Relaxed structures: CaAuGa

Films of CaAuGa with (100) faces were cut to different thicknesses. Each has the bulk's composition, and bare surfaces. Indices refer to the conventional cell of the ordered crystal (Imm2). The in-plane lattice was held at the bulk's, and all atoms relaxed.

CaAuGa (Imm2), relaxed in PBEsol (VASP):
{"group": "Imm2", "cell": {"a": 4.498, "b": 7.294, "c": 7.619}, "sites": [["Au", "4d", 0, 0.2076, 0.6159], ["Ca", "2a", 0, 0, 0.0012], ["Ca", "2b", 0, 0.5, 0.9054], ["Ga", "4d", 0, 0.315, 0.2878]]}

The (100) surface of CaAuGa (Imm2), 4.5 Å film, relaxed in r2SCAN (VASP):
12
Lattice="7.3792 0 0 0 7.6966 0 0 0 15.2493" pbc="T T F"
Ga 1.321 1.548 6.325
Ga 6.058 1.548 6.325
Ca 3.69 3.785 6.477
Ca 0 4.747 6.56
Au 2.21 6.832 6.759
Au 5.17 6.832 6.759
Au 1.48 2.984 8.49
Au 5.899 2.984 8.49
Ca 3.69 0.898 8.69
Ca 0 7.634 8.772
Ga 2.368 5.396 8.924
Ga 5.011 5.396 8.924

The (100) surface of CaAuGa (Imm2), 4.5 Å film, relaxed in PBEsol (VASP):
12
Lattice="7.2946 0 0 0 7.619 0 0 0 15.2493" pbc="T T F"
Ga 1.332 1.508 6.283
Ga 5.962 1.508 6.283
Ca 3.647 3.775 6.494
Ca 0 4.735 6.539
Au 2.215 6.755 6.802
Au 5.08 6.755 6.802
Au 1.433 2.946 8.447
Au 5.862 2.946 8.447
Ca 3.647 0.926 8.71
Ca 0 7.585 8.755
Ga 2.315 5.317 8.967
Ga 4.979 5.317 8.967

The (100) surface of CaAuGa (Imm2), 6.7 Å film, relaxed in r2SCAN (VASP):
18
Lattice="7.3792 0 0 0 7.6966 0 0 0 17.4986" pbc="T T F"
Ga 1.299 1.669 6.314
Ga 6.08 1.669 6.314
Ca 3.69 3.736 6.461
Ca 0 4.612 6.584
Au 2.185 6.927 6.708
Au 5.194 6.927 6.708
Ca 3.69 0.828 8.749
Au 1.468 2.832 8.749
Au 5.912 2.832 8.749
Ga 2.356 5.311 8.749
Ga 5.023 5.311 8.749
Ca 0 7.68 8.749
Au 2.185 6.927 10.79
Au 5.194 6.927 10.79
Ca 0 4.612 10.914
Ca 3.69 3.736 11.037
Ga 1.299 1.669 11.185
Ga 6.08 1.669 11.185

The (100) surface of CaAuGa (Imm2), 6.7 Å film, relaxed in PBEsol (VASP):
18
Lattice="7.2946 0 0 0 7.619 0 0 0 17.4986" pbc="T T F"
Ga 1.3 1.641 6.324
Ga 5.994 1.641 6.324
Ca 3.647 3.723 6.478
Ca 0 4.581 6.592
Au 2.201 6.846 6.7
Au 5.094 6.846 6.7
Ca 3.647 0.832 8.749
Au 1.432 2.802 8.749
Au 5.863 2.802 8.749
Ga 2.316 5.265 8.749
Ga 4.979 5.265 8.749
Ca 0 7.587 8.749
Au 2.201 6.846 10.799
Au 5.094 6.846 10.799
Ca 0 4.581 10.907
Ca 3.647 3.723 11.021
Ga 1.3 1.641 11.175
Ga 5.994 1.641 11.175

The (100) surface of CaAuGa (Imm2), 9.0 Å film, relaxed in r2SCAN (VASP):
24
Lattice="7.3792 0 0 0 7.6966 0 0 0 19.7479" pbc="T T F"
Ga 1.266 1.68 6.39
Ga 6.114 1.68 6.39
Ca 3.69 3.739 6.541
Ca 0 4.653 6.617
Au 2.154 6.961 6.708
Au 5.226 6.961 6.708
Au 1.514 2.88 8.75
Au 5.866 2.88 8.75
Ga 2.337 5.384 8.74
Ga 5.042 5.384 8.74
Ca 3.69 0.726 8.819
Ca 0 7.655 8.791
Ca 0 4.575 10.929
Ga 1.352 1.536 11.008
Ga 6.027 1.536 11.008
Ca 3.69 3.806 10.957
Au 2.176 6.728 10.998
Au 5.203 6.728 10.998
Au 1.536 3.112 13.04
Au 5.843 3.112 13.04
Ca 3.69 0.805 13.131
Ca 0 7.587 13.207
Ga 2.424 5.529 13.358
Ga 4.955 5.529 13.358

The (100) surface of CaAuGa (Imm2), 9.0 Å film, relaxed in PBEsol (VASP):
24
Lattice="7.2946 0 0 0 7.619 0 0 0 19.7479" pbc="T T F"
Ga 1.275 1.642 6.396
Ga 6.02 1.642 6.396
Ca 3.647 3.736 6.559
Ca 0 4.628 6.621
Au 2.182 6.874 6.713
Au 5.113 6.874 6.713
Au 1.474 2.855 8.736
Au 5.821 2.855 8.736
Ca 3.647 0.736 8.825
Ga 2.3 5.332 8.763
Ga 4.994 5.332 8.763
Ca 0 7.565 8.792
Ca 0 4.545 10.923
Ga 1.347 1.523 10.985
Ga 5.948 1.523 10.985
Ca 3.647 3.756 10.956
Au 2.174 6.664 11.012
Au 5.121 6.664 11.012
Au 1.466 3.064 13.035
Au 5.829 3.064 13.035
Ca 3.647 0.818 13.127
Ca 0 7.545 13.189
Ga 2.372 5.452 13.352
Ga 4.922 5.452 13.352
